Relaxed structures from a DFT study of an ordered monolayer of the silanetriol C12H25F3O3Si (O-H* + R-Si(OH)3 → O-Si(OH)2R* + H2O, R = 12,12,12-trifluorododecyl) on hydroxylated α-Al2O3(0001), with 15.3 bridging OH per nm²; 3.41 molecules per nm², 2 per cell

They can include metastable forms, forms that only their symmetry keeps from distorting, and reference structures, such as a clean host or a free molecule. Many lattices were held, and may come from another functional. Learned potentials proposed many of the starting structures, and made any amorphous part.

A free molecule (12 C, 3 F, 25 H, 3 O and 1 Si atoms), relaxed in rev-vdW-DF2:
44
pbc="F F F"
O -1.114 1.361 -7.37
Si -0.144 0.017 -7.33
O 0.91 0.088 -8.607
O -1.085 -1.342 -7.456
C 0.787 -0.035 -5.725
C -0.109 0.009 -4.476
C 0.683 -0.002 -3.167
C -0.204 0.005 -1.922
C 0.585 -0.002 -0.612
C -0.301 -0.003 0.633
C 0.489 -0.01 1.942
C -0.396 -0.01 3.188
C 0.398 -0.014 4.495
C -0.496 -0.007 5.736
C 0.321 -0.006 7.029
C -0.529 0.01 8.273
F -1.337 1.115 8.339
F -1.353 -1.083 8.354
F 0.233 0.012 9.411
H -1.023 1.945 -8.14
H 0.872 -0.634 -9.255
H -2.021 -1.215 -7.681
H 1.405 -0.952 -5.714
H 1.498 0.811 -5.715
H -0.746 0.911 -4.508
H -0.798 -0.855 -4.489
H 1.357 0.876 -3.143
H 1.339 -0.892 -3.146
H -0.874 -0.875 -1.948
H -0.864 0.893 -1.947
H 1.248 -0.887 -0.59
H 1.253 0.88 -0.584
H -0.969 -0.885 0.605
H -0.964 0.882 0.612
H 1.152 -0.896 1.964
H 1.158 0.871 1.969
H -1.063 -0.893 3.164
H -1.059 0.875 3.166
H 1.058 -0.901 4.52
H 1.067 0.867 4.518
H -1.15 0.881 5.715
H -1.157 -0.889 5.721
H 0.977 0.878 7.08
H 0.963 -0.899 7.092

A free molecule (12 C, 3 F, 25 H, 3 O and 1 Si atoms), relaxed in rev-vdW-DF2:
44
pbc="F F F"
O 0.8 -0.273 -8.684
Si -0.188 -0.089 -7.374
O -1.204 -1.378 -7.565
O -1.003 1.356 -7.388
C 0.731 -0.106 -5.752
C -0.16 -0.022 -4.502
C 0.634 -0.077 -3.195
C -0.238 0.007 -1.943
C 0.562 -0.059 -0.642
C -0.305 0.023 0.614
C 0.497 -0.045 1.914
C -0.372 0.042 3.168
C 0.429 -0.023 4.469
C -0.453 0.07 5.715
C 0.366 0.013 7.006
C -0.476 0.104 8.252
F 0.288 0.055 9.387
F -1.194 1.27 8.311
F -1.383 -0.919 8.343
H 1.485 0.397 -8.832
H -1.957 -1.454 -6.959
H -1.551 1.559 -8.165
H 1.339 -1.028 -5.721
H 1.45 0.735 -5.748
H -0.754 0.909 -4.532
H -0.891 -0.854 -4.506
H 1.224 -1.013 -3.171
H 1.371 0.75 -3.187
H -0.979 -0.815 -1.957
H -0.823 0.946 -1.966
H 1.303 0.764 -0.628
H 1.148 -0.997 -0.621
H -1.047 -0.798 0.6
H -0.889 0.962 0.595
H 1.241 0.774 1.927
H 1.079 -0.987 1.935
H -1.115 -0.778 3.156
H -0.954 0.982 3.146
H 1.173 0.795 4.482
H 1.008 -0.966 4.496
H -1.031 1.009 5.69
H -1.188 -0.754 5.711
H 0.934 -0.93 7.072
H 1.093 0.841 7.05

A slab (21 Al, 24 C, 6 F, 55 H, 40 O and 2 Si atoms), relaxed in rev-vdW-DF2 with the first 15 atoms held:
148
Lattice="1.7966 12.4468 0 -4.4914 1.5559 0 0 0 48" pbc="T T F"
Al -4.49 1.556 1
Al -0.897 4.668 1
Al -1.796 9.335 1
O -1.574 0.59 1.137
O -3.192 2.625 1.137
O -0.621 3.009 1.137
O -2.472 5.258 1.137
O 0.401 5.737 1.137
O -1.519 7.677 1.137
O 1.121 8.369 1.137
O -0.498 10.404 1.137
O -2.417 12.344 1.137
Al -3.592 4.149 2.002
Al 0.001 7.261 2.002
Al -0.897 11.929 2.002
Al -1.796 2.076 2.299
Al -2.694 6.742 2.299
Al 0.899 9.854 2.3
O -0.214 1.624 3.298
O -2.195 3.67 3.296
O -3.875 5.6 3.302
O -1.12 6.294 3.301
O -3.088 8.337 3.303
O -0.281 8.71 3.302
O -2.012 10.956 3.305
O 0.5 11.445 3.299
O -1.178 13.381 3.293
Al -4.486 1.555 4.173
Al -0.901 4.669 4.175
Al -1.795 9.336 4.183
Al -3.601 4.145 4.644
Al 0.004 7.262 4.64
Al -0.888 11.93 4.64
O -1.377 0.5 5.485
O -3.366 2.519 5.513
O -0.645 3.224 5.506
O -2.289 5.139 5.516
O 0.211 5.631 5.484
O -1.51 7.896 5.527
O -3.194 9.814 5.529
O -0.672 10.268 5.507
O -2.417 12.566 5.488
Al -2.702 6.744 6.435
Al 0.902 9.866 6.442
Al -1.797 2.072 6.462
Al -0.008 0.014 6.759
Al -0.901 4.66 6.763
Al -1.774 9.32 6.786
O -2.958 1.059 7.612
O -0.364 1.564 7.61
H -3.689 4.837 7.609
O -3.839 5.81 7.614
O -2.995 8.245 7.626
O -2.15 10.925 7.58
O 0.654 11.344 7.58
H -1.439 11.619 7.573
O -1.283 6.218 7.668
H -0.484 6.801 7.697
O -1.998 3.551 7.789
O -0.324 8.94 7.883
H 0.401 11.29 8.532
H -2.89 1.254 8.563
H -0.399 1.769 8.567
H -2.82 7.997 8.552
H -2.545 10.591 8.96
H -1.979 5.737 9.152
Si -1.956 3.57 9.466
Si -0.102 9.056 9.545
H 0.375 3.567 9.846
O -2.999 10.326 9.841
H -3.964 2.046 9.899
O -2.328 5.129 9.87
O -0.48 3.084 9.997
O -0.305 10.667 9.985
H -2.01 7.557 10.279
H -1.225 10.868 10.271
C -3.097 2.445 10.458
H -0.133 13.03 10.634
H 0.017 6.116 10.686
C -1.097 7.992 10.719
H -3.574 3.149 11.165
C -2.454 1.312 11.28
C -0.293 6.883 11.422
H -2.49 12.615 11.436
H -1.48 8.699 11.481
H 0.643 7.3 11.837
H -1.675 1.735 11.938
H -2.094 5.94 12.121
C -1.72 13.036 12.113
H -0.131 4.297 12.305
H -0.607 11.198 12.424
C -1.108 6.214 12.53
H -2.256 13.785 12.732
H -3.062 10.852 13.033
C -1.186 11.927 13.02
C -0.458 4.964 13.126
H -1.299 6.954 13.333
H -2.318 3.915 13.439
H 0.456 5.234 13.689
H -0.469 12.353 13.748
C -2.307 11.201 13.767
H -0.453 2.265 13.897
H -1.326 9.28 13.925
C -1.424 4.2 14.031
H -2.838 11.919 14.424
H 0.749 7.449 14.649
C -1.825 10.01 14.594
C -0.835 2.949 14.682
H -1.801 4.877 14.824
H -2.719 1.916 14.931
H 0.048 3.226 15.291
H -1.045 10.343 15.306
C -2.95 9.312 15.36
H -2.025 7.357 15.463
H 0.904 12.717 15.531
C -1.853 2.216 15.555
H 1.061 8.48 16.048
C -2.478 8.094 16.155
C -1.291 0.991 16.275
H -2.26 2.92 16.305
H 0.103 5.524 16.264
H -1.386 12.413 16.528
H -1.665 8.395 16.843
H -0.426 1.289 16.894
C -3.592 7.42 16.955
H -2.626 5.486 17.117
H 0.459 10.817 17.213
C -0.534 12.743 17.155
H 0.428 6.604 17.627
C -3.091 6.236 17.784
H -2.744 1.027 17.875
H -0.524 3.653 17.911
C 0.03 11.548 17.923
H -1.873 10.498 18.14
H -2.302 6.581 18.476
F -3.149 3.439 18.648
C 0.27 4.024 18.58
H 0.857 11.886 18.572
F 0.042 8.735 18.747
C -1.047 10.868 18.771
H -0.197 4.745 19.272
C -3.765 4.412 19.413
H -1.484 11.573 19.497
C -0.535 9.694 19.56
F -0.31 2.237 20.052
F -1.527 9.06 20.251
F -2.857 4.771 20.37
F 0.425 10.048 20.467

A slab (21 Al, 24 C, 6 F, 55 H, 40 O and 2 Si atoms), relaxed in rev-vdW-DF2 with the first 15 atoms held:
148
Lattice="2.6948 7.7793 0 -5.3896 6.2234 0 0 0 48" pbc="T T F"
Al -0.897 4.668 1
Al -5.389 6.224 1
Al -1.796 9.335 1
O -0.621 3.009 1.137
O -2.472 5.258 1.137
O 0.401 5.737 1.137
O -4.091 7.293 1.137
O -1.519 7.677 1.137
O 1.121 8.369 1.137
O -3.37 9.925 1.137
O -0.498 10.404 1.137
O -2.417 12.344 1.137
Al 0.899 2.594 2.002
Al -3.592 4.149 2.002
Al 0.001 7.261 2.002
Al -1.796 2.076 2.298
Al -2.694 6.744 2.297
Al -3.592 11.409 2.298
O -0.213 1.623 3.3
O -2.192 3.67 3.298
O 0.619 4.04 3.302
O -3.871 5.601 3.298
O -1.122 6.296 3.301
O 1.401 6.78 3.286
O -3.089 8.337 3.299
O -0.283 8.715 3.309
O -2.012 10.957 3.305
Al -0.895 4.674 4.177
Al -1.798 9.335 4.191
Al -2.694 13.999 4.161
Al -3.586 4.152 4.639
Al -0.008 7.263 4.642
Al -4.484 8.812 4.642
O -0.644 3.222 5.502
O -2.292 5.136 5.527
O 0.22 5.626 5.468
O -4.241 7.185 5.513
O -1.527 7.906 5.533
O 1.322 8.255 5.484
O -3.172 9.807 5.52
O -0.674 10.313 5.527
O -2.419 12.556 5.494
Al -1.789 2.065 6.418
Al 1.789 5.187 6.426
Al -2.669 6.735 6.505
Al -5.372 6.209 6.731
Al -0.914 4.666 6.768
Al -1.8 9.347 6.802
O 0.671 4.189 7.538
O -0.331 1.566 7.581
H 0.389 2.25 7.561
O -1.266 6.208 7.639
O 1.53 6.7 7.641
O -0.218 8.917 7.597
O -3.862 5.763 7.655
H -0.503 6.829 7.685
O -2.189 10.91 7.704
H -1.454 11.574 7.731
O -1.934 3.602 7.89
O -2.837 8.238 7.858
H 0.568 4.444 8.488
H -0.031 9.028 8.547
H -3.873 6.083 8.586
H 1.775 6.458 8.552
H -0.883 1.599 8.975
H -2.827 10.402 9.268
Si -1.672 3.528 9.536
Si -2.836 8.229 9.533
O -1.3 1.924 9.858
O -0.339 4.465 9.919
H -0.992 6.666 10.008
O -3.17 9.801 9.993
O -4.047 7.242 10.087
H -0.471 8.342 10.136
H 0.426 1.362 10.23
H 0.474 4.041 10.295
C -1.294 7.652 10.392
H -1.323 11.5 10.364
C -3.026 4.062 10.701
H -3.058 5.165 10.682
C -1.341 7.605 11.935
H 0.479 6.45 12.034
H 0.722 8.195 12.034
H -0.731 2.95 12.069
C -2.792 3.58 12.163
H -2.009 6.792 12.277
H -1.76 8.543 12.348
H -0.431 10.312 12.257
H -0.937 4.678 12.363
C 0.084 7.395 12.459
C -1.336 3.685 12.632
H -3.442 4.173 12.835
H 2.311 8.08 13.744
H 0.942 4.204 13.796
H 2.171 6.328 13.883
H -4.541 8.668 13.908
C 0.287 7.382 13.975
C -1.06 3.455 14.115
C 1.78 7.279 14.297
C 0.455 3.379 14.354
H -0.267 6.541 14.437
H -0.131 8.309 14.417
H -1.547 2.526 14.471
H -1.494 4.282 14.709
H -3.931 6.531 15.311
H -2.51 10.395 15.411
H -4.034 4.784 15.543
H -2.621 8.654 15.701
C 0.87 3.475 15.819
C 2.169 7.374 15.772
C -4.396 5.751 15.947
C -3.007 9.634 16.045
H 0.488 4.432 16.221
H 1.784 8.32 16.202
H 1.692 6.556 16.344
H 0.375 2.677 16.407
H -1.942 6.624 16.768
H -2.03 4.878 17.006
H -0.588 10.537 17.212
C -2.361 5.844 17.436
C -3.887 5.913 17.38
H -0.739 8.798 17.49
C -2.629 9.86 17.509
H -4.232 6.881 17.794
C -1.132 9.782 17.813
H -2.996 10.854 17.827
H -4.324 5.132 18.029
H 0.134 5.17 18.134
H -3.164 9.127 18.144
H 0.107 6.938 18.219
C -0.227 6.021 18.733
C -1.755 5.996 18.832
H -1.448 2.808 19.097
H -2.112 6.926 19.307
C -0.853 10 19.303
H -2.083 5.171 19.484
H 1.013 8.867 19.475
H -1.227 10.995 19.601
C 0.626 9.879 19.674
F 1.833 6.314 19.886
H -1.431 9.269 19.896
C 0.509 5.949 20.047
F 0.519 4.689 20.567
F -0.011 6.777 20.992
C -1.814 2.388 21.138
F -0.509 2.164 21.473
F -2.096 3.695 21.453
F 0.116 9.4 21.966

A slab (21 Al, 24 C, 6 F, 55 H, 40 O and 2 Si atoms), relaxed in rev-vdW-DF2 with the first 15 atoms held:
148
Lattice="1.7966 12.4468 0 -4.4914 1.5559 0 0 0 48" pbc="T T F"
Al -4.49 1.556 1
Al -0.897 4.668 1
Al -1.796 9.335 1
O -1.574 0.59 1.137
O -3.192 2.625 1.137
O -0.621 3.009 1.137
O -2.472 5.258 1.137
O 0.401 5.737 1.137
O -1.519 7.677 1.137
O 1.121 8.369 1.137
O -0.498 10.404 1.137
O -2.417 12.344 1.137
Al -3.592 4.149 2.002
Al 0.001 7.261 2.002
Al -0.897 11.929 2.002
Al -1.796 2.076 2.299
Al -2.694 6.741 2.299
Al 0.899 9.854 2.297
O -0.212 1.626 3.3
O -2.194 3.671 3.296
O -3.875 5.601 3.304
O -1.118 6.295 3.302
O -3.089 8.336 3.305
O -0.282 8.709 3.301
O -2.013 10.955 3.304
O 0.499 11.442 3.294
O -1.181 13.382 3.29
Al -4.489 1.556 4.172
Al -0.902 4.668 4.178
Al -1.795 9.336 4.18
Al -3.599 4.148 4.647
Al 0.003 7.261 4.64
Al -0.89 11.93 4.635
O -1.378 0.491 5.469
O -3.357 2.525 5.518
O -0.647 3.224 5.512
O -2.283 5.145 5.51
O 0.209 5.628 5.494
O -1.51 7.897 5.529
O -3.196 9.818 5.526
O -0.674 10.269 5.503
O -2.414 12.568 5.484
Al -2.706 6.749 6.426
Al 0.901 9.874 6.439
Al -1.786 2.054 6.463
Al -0.002 0.017 6.758
Al -0.926 4.656 6.773
Al -1.775 9.332 6.779
O -2.948 1.058 7.603
O -3.848 5.782 7.552
O -2.993 8.263 7.628
O -2.154 10.934 7.58
O 0.652 11.354 7.57
H -1.447 11.632 7.576
O -0.402 1.535 7.653
H 0.316 2.205 7.658
O -1.288 6.229 7.681
H -0.486 6.811 7.684
O -1.985 3.552 7.825
O -0.331 8.949 7.881
H -3.581 5.652 8.484
H 0.415 11.316 8.526
H -2.827 1.244 8.55
H -2.802 8.072 8.564
H -2.555 10.593 8.963
H -1.917 5.802 9.181
Si -2.022 3.62 9.496
Si -0.113 9.075 9.541
H -4.063 2.181 9.807
O -2.487 5.222 9.779
O -3.016 10.323 9.84
O -0.306 10.686 9.977
H 0.292 3.723 10.142
O -0.614 3.363 10.267
H -2.051 7.611 10.285
H -1.221 10.899 10.272
C -3.218 2.525 10.429
H -0.296 13.087 10.606
H -0.03 6.145 10.727
C -1.13 8.033 10.721
H -3.704 3.227 11.134
C -2.611 1.374 11.252
C -0.353 6.921 11.448
H -2.667 12.704 11.405
H -1.506 8.755 11.471
H -1.827 1.775 11.918
H 0.578 7.332 11.879
H -2.155 5.946 12.099
C -1.893 13.116 12.081
H -0.133 4.388 12.441
H -0.807 11.261 12.396
C -1.196 6.266 12.543
H -2.416 13.875 12.699
H 1.231 9.401 13.042
C -1.369 12.004 12.992
C -0.54 5.06 13.216
H -1.452 7.03 13.304
H -2.395 3.981 13.429
H -0.635 12.423 13.707
H 0.319 5.382 13.836
C -2.487 11.297 13.759
H -0.553 2.347 13.944
H -1.534 9.361 13.898
C -1.536 4.273 14.067
H 1.496 10.467 14.426
C -2.002 10.101 14.578
C -0.959 3.021 14.725
H 0.556 7.579 14.695
H -1.961 4.934 14.85
H -2.847 1.985 14.914
H -1.195 10.423 15.265
H -0.094 3.296 15.36
H -2.215 7.451 15.433
C -3.112 9.42 15.379
H 0.736 12.768 15.535
C -1.997 2.277 15.562
C -2.636 8.186 16.147
H 0.938 8.592 16.089
C -1.454 1.042 16.279
H -2.423 2.971 16.312
H -0.064 5.639 16.296
H -1.559 12.48 16.521
H -1.799 8.466 16.813
H -0.589 1.328 16.905
C 0.753 5.963 16.97
H -2.774 5.581 17.095
H 0.277 10.873 17.214
C -0.708 12.803 17.153
H 0.308 6.702 17.659
C -3.235 6.32 17.776
H -2.916 1.089 17.871
H -0.668 3.736 17.888
C -0.156 11.603 17.922
H -2.059 10.552 18.123
H -2.444 6.652 18.472
F -3.293 3.512 18.604
C 0.126 4.098 18.563
H 0.667 11.938 18.578
F -0.13 8.802 18.752
C -1.24 10.924 18.76
H -0.342 4.81 19.264
C -3.912 4.475 19.38
H -1.684 11.63 19.481
C -0.733 9.753 19.556
F -0.46 2.29 20.005
F -1.732 9.106 20.225
F -3.008 4.819 20.346
F 0.205 10.115 20.483

A slab (21 Al, 9 H and 36 O atoms), relaxed in rev-vdW-DF2 with the first 15 atoms held:
66
Lattice="1.7966 12.4468 0 -4.4914 1.5559 0 0 0 48" pbc="T T F"
Al -4.49 1.556 1
Al -0.897 4.668 1
Al -1.796 9.335 1
O -1.574 0.59 1.137
O -3.192 2.625 1.137
O -0.621 3.009 1.137
O -2.472 5.258 1.137
O 0.401 5.737 1.137
O -1.519 7.677 1.137
O 1.121 8.369 1.137
O -0.498 10.404 1.137
O -2.417 12.344 1.137
Al -3.592 4.149 2.002
Al 0.001 7.261 2.002
Al -0.897 11.929 2.002
Al -1.796 2.077 2.298
Al -2.693 6.744 2.302
Al 0.899 9.851 2.301
O -0.22 1.62 3.298
O -2.196 3.664 3.298
O -3.876 5.596 3.296
O -1.115 6.29 3.295
O -3.089 8.339 3.293
O -0.278 8.715 3.297
O -2.012 10.96 3.305
O 0.501 11.449 3.301
O -1.181 13.383 3.302
Al -0.002 0.004 4.166
Al -0.898 4.669 4.181
Al -1.791 9.327 4.188
Al -3.591 4.161 4.64
Al 0.004 7.255 4.644
Al -0.906 11.923 4.64
O -3.399 2.53 5.521
O -0.627 3.209 5.504
O -2.271 5.136 5.5
O 0.238 5.617 5.483
O -1.515 7.901 5.498
O -3.18 9.814 5.508
O -0.68 10.3 5.511
O -2.421 12.573 5.512
O 0.383 12.934 5.52
Al -1.812 2.1 6.436
Al 0.896 9.842 6.436
Al -2.667 6.726 6.459
Al 1.762 12.453 6.742
Al -0.852 4.691 6.774
Al -1.821 9.34 6.795
O -0.264 8.872 7.622
O -3.013 1.178 7.726
O -0.446 1.522 7.717
O -2.038 3.6 7.676
O -3.827 5.797 7.66
O -1.265 6.222 7.651
H -0.491 6.831 7.692
O -2.966 8.214 7.651
O -2.212 10.886 7.695
O 0.635 11.337 7.687
H -3.593 4.85 7.765
H -1.424 11.473 7.757
H -0.972 1.204 8.474
H -3.068 1.802 8.474
H -1.627 3.461 8.548
H -2.721 7.834 8.513
H 1.075 10.986 8.483
H -0.086 9.049 8.558
